Relaxed surfaces of RhZn6 (C2/c)

Miller indices refer to the conventional cell with roughly a = 9.1 Å, b = 4.7 Å, c = 9.3 Å, beta = 100.2°. A slab's termination, or an adsorbate's site, needn't be the most stable one. Unless it was free, the lattice is the bulk crystal's, which may come from another functional.

A (113) slab (10 Rh and 60 Zn atoms), relaxed in r2SCAN+rVV10:
70
Lattice="5.0833 0 0 -0.1007 16.0355 0 0 0 24.5245" pbc="T T F"
Zn 4.414 1.23 7.262
Zn 0.833 3.592 7.303
Zn 3.671 8.018 7.349
Zn 2.31 5.795 7.352
Zn 4.978 10.341 7.431
Zn 1.672 12.74 7.386
Zn 0.441 15.013 7.466
Rh 2.971 15.012 7.65
Zn 1.104 8.025 7.678
Zn 4.177 12.737 7.746
Zn 1.944 1.303 7.797
Zn 2.487 10.283 7.783
Zn 3.42 3.558 7.887
Rh 4.843 5.823 8.123
Zn 0.188 2.336 9.633
Rh 0.856 11.437 9.575
Zn 3.895 0.104 9.66
Zn 1.573 4.626 9.652
Zn 3.056 6.922 9.718
Zn 4.572 9.151 9.723
Zn 2.219 13.739 9.663
Zn 1.367 0.039 10.174
Zn 3.407 11.487 10.17
Zn 4.793 13.758 10.218
Rh 2.708 2.344 10.302
Zn 4.097 4.58 10.278
Zn 0.53 6.909 10.336
Zn 2.054 9.228 10.289
Zn 4.502 1.173 11.914
Zn 0.916 3.475 11.945
Zn 0.12 10.353 11.894
Zn 1.542 12.584 11.855
Zn 3.013 14.87 11.94
Zn 2.403 5.783 12.008
Rh 3.788 8.062 12.022
Zn 1.951 1.145 12.516
Rh 0.465 14.901 12.503
Zn 3.438 3.453 12.579
Zn 4.935 5.755 12.611
Zn 1.24 8.093 12.584
Zn 4.133 12.61 12.631
Zn 2.711 10.38 12.67
Zn 3.823 0.02 14.189
Zn 0.257 2.349 14.247
Rh 1.646 4.584 14.223
Zn 2.2 13.735 14.235
Zn 4.543 9.206 14.307
Zn 2.986 6.889 14.35
Zn 0.846 11.476 14.355
Zn 1.298 0.006 14.807
Zn 4.764 13.812 14.802
Zn 2.781 2.303 14.872
Zn 4.166 4.592 14.891
Zn 0.459 6.825 14.865
Zn 2.034 9.224 14.861
Rh 3.397 11.526 14.95
Rh 4.594 1.105 16.402
Zn 0.934 3.37 16.638
Zn 2.41 5.625 16.727
Zn 1.766 12.68 16.742
Zn 0.076 10.226 16.779
Zn 3.149 14.939 16.847
Rh 1.282 7.952 16.875
Zn 3.812 7.951 17.058
Zn 2.581 10.224 17.139
Zn 4.358 12.623 17.093
Zn 2.043 1.133 17.173
Zn 3.521 3.336 17.221
Zn 0.582 14.946 17.175
Zn 5.023 5.698 17.263

A (20-1) slab (6 Rh and 36 Zn atoms), relaxed in r2SCAN+rVV10:
42
Lattice="4.7044 0 0 2.3522 9.3462 0 0 0 25.1656" pbc="T T F"
Zn 2.771 4.703 6.991
Zn 5.115 6.047 6.982
Zn 5.134 8.621 6.995
Zn 0.413 0.584 7.087
Zn 2.817 2.031 7.083
Zn 5.151 3.298 7.14
Rh 2.765 7.311 7.355
Zn 1.955 0.693 9.253
Zn 1.941 3.29 9.329
Zn 4.254 4.653 9.331
Zn 1.886 5.983 9.321
Zn 6.636 8.733 9.329
Rh 4.304 2.015 9.394
Zn 4.305 7.335 9.359
Zn 0.466 0.681 11.476
Zn 2.801 1.988 11.536
Zn 5.105 3.366 11.511
Zn 2.715 4.705 11.467
Rh 5.062 6.016 11.501
Zn 2.726 7.304 11.538
Zn 5.116 8.669 11.495
Zn 4.256 4.696 13.63
Zn 6.683 8.726 13.627
Rh 1.995 0.668 13.665
Zn 4.342 1.979 13.699
Zn 1.951 3.319 13.655
Zn 1.886 6.003 13.69
Zn 4.293 7.361 13.671
Zn 0.466 0.701 15.845
Zn 2.802 2.031 15.835
Zn 5.116 3.394 15.837
Rh 2.753 4.669 15.771
Zn 2.773 7.298 15.837
Zn 5.104 8.695 15.806
Zn 5.102 5.991 15.913
Rh 6.644 8.719 17.811
Zn 1.905 3.386 18.025
Zn 4.24 4.653 18.082
Zn 1.939 6.101 18.079
Zn 1.942 0.638 18.184
Zn 4.286 1.982 18.175
Zn 4.275 7.409 18.171

A (010) slab (10 Rh and 60 Zn atoms), relaxed in r2SCAN+rVV10:
70
Lattice="9.0128 0 0 -1.7461 8.9293 0 0 0 24.6959" pbc="T T F"
Zn 5.741 0.324 7.336
Zn 1.695 1.614 7.323
Zn 6.444 2.85 7.323
Zn 2.399 4.141 7.336
Zn 7.305 5.402 7.428
Zn -0.911 7.992 7.428
Rh 3.197 6.697 7.549
Zn 4.821 4.752 7.669
Zn 1.572 8.642 7.669
Zn 8.231 0.988 7.887
Zn -0.092 3.477 7.887
Zn 0.746 6.08 7.872
Zn 5.648 7.314 7.872
Rh 4.07 2.232 8.16
Zn 6.182 1.613 9.626
Zn 1.958 2.851 9.626
Zn 2.836 5.407 9.65
Zn 3.558 7.987 9.65
Zn 1.228 0.307 9.708
Zn 6.912 4.157 9.708
Rh -1.31 6.697 9.713
Zn 0.344 4.77 10.323
Zn 5.276 6.069 10.346
Zn 1.118 7.325 10.346
Zn 6.049 8.624 10.323
Zn 3.716 0.979 10.389
Rh -0.437 2.232 10.378
Zn 4.424 3.485 10.389
Rh 3.197 6.697 11.932
Zn 5.734 0.307 11.991
Zn 1.651 1.603 11.97
Zn 6.489 2.862 11.97
Zn 2.406 4.157 11.991
Zn 7.35 5.453 12.008
Zn -0.956 7.941 12.008
Zn 8.223 0.988 12.688
Zn -0.083 3.477 12.688
Zn 4.861 4.772 12.705
Zn 0.778 6.067 12.726
Zn 5.616 7.327 12.726
Zn 1.533 8.622 12.705
Rh 4.07 2.232 12.763
Zn 6.149 1.605 14.35
Zn 1.991 2.86 14.35
Zn 2.843 5.444 14.307
Rh -1.31 6.697 14.318
Zn 3.551 7.95 14.307
Zn 1.217 0.306 14.373
Zn 6.922 4.159 14.373
Zn 3.709 0.942 15.046
Rh -0.437 2.232 14.983
Zn 4.431 3.522 15.046
Zn 0.355 4.772 14.988
Zn 6.039 8.622 14.988
Zn 5.309 6.078 15.07
Zn 1.085 7.316 15.07
Rh 3.197 6.697 16.536
Zn 1.619 1.616 16.824
Zn 6.521 2.849 16.824
Zn 7.358 5.452 16.809
Zn -0.965 7.942 16.809
Zn 5.694 0.288 17.027
Zn 2.446 4.177 17.027
Rh 4.07 2.232 17.147
Zn 8.178 0.937 17.268
Zn -0.038 3.527 17.268
Zn 4.868 4.789 17.36
Zn 0.822 6.079 17.373
Zn 5.571 7.315 17.373
Zn 1.526 8.605 17.36

A (112) slab (8 Rh and 48 Zn atoms), relaxed in r2SCAN+rVV10 with the first 22 atoms held:
56
Lattice="5.0833 0 0 -2.2775 12.7841 0 0 0 25.8351" pbc="T T F"
Zn 2.579 10.561 10.786
Zn 2.291 5.936 10.869
Zn 0.85 3.721 11.224
Rh 1.174 8.312 11.25
Rh 4.538 1.487 11.672
Zn -0.221 6.079 11.698
Zn 3.421 3.863 12.053
Zn 0.855 12.022 12.136
Zn 1.977 1.652 12.409
Zn -0.642 9.731 12.565
Zn -1.684 12.156 12.839
Zn 2.941 7.443 12.996
Zn 1.9 9.868 13.27
Zn 1.559 5.163 13.426
Zn 0.403 7.577 13.699
Zn 0.114 2.952 13.782
Zn 3.756 0.736 14.137
Rh 4.08 5.328 14.163
Zn 2.686 3.094 14.611
Rh 0.084 11.287 14.585
Zn 1.244 0.879 14.966
Zn -1.322 9.038 15.049
Zn 4.282 0.494 7.253
Zn 1.73 0.465 7.42
Zn 2.905 2.69 7.511
Zn 0.727 11.06 7.643
Zn -0.7 8.936 8.048
Zn 2.961 6.666 8.344
Rh -1.827 11.279 8.392
Zn 1.886 9.028 8.661
Rh 1.722 4.441 8.914
Zn -0.811 4.558 8.884
Zn 0.335 2.228 8.969
Zn 0.491 6.797 8.995
Zn 1.486 12.726 9.722
Zn 2.827 2.378 10.013
Zn 0.028 10.435 10.134
Zn 1.241 0.088 10.309
Zn -1.354 8.138 10.558
Zn 2.612 11.461 15.278
Zn 2.294 6.727 15.527
Zn 1.23 9.164 15.701
Zn 0.709 4.437 15.822
Zn -0.228 6.873 16.113
Zn 3.045 0.018 16.84
Rh 1.814 2.374 16.921
Zn 3.201 4.587 16.867
Zn 4.346 2.257 16.951
Zn -0.628 10.571 17.174
Rh 3.085 8.32 17.443
Zn 0.575 0.149 17.491
Zn 1.958 10.663 17.787
Zn 0.531 8.54 18.192
Zn 0.63 4.125 18.324
Zn 1.806 6.35 18.415
Zn -0.747 6.321 18.582
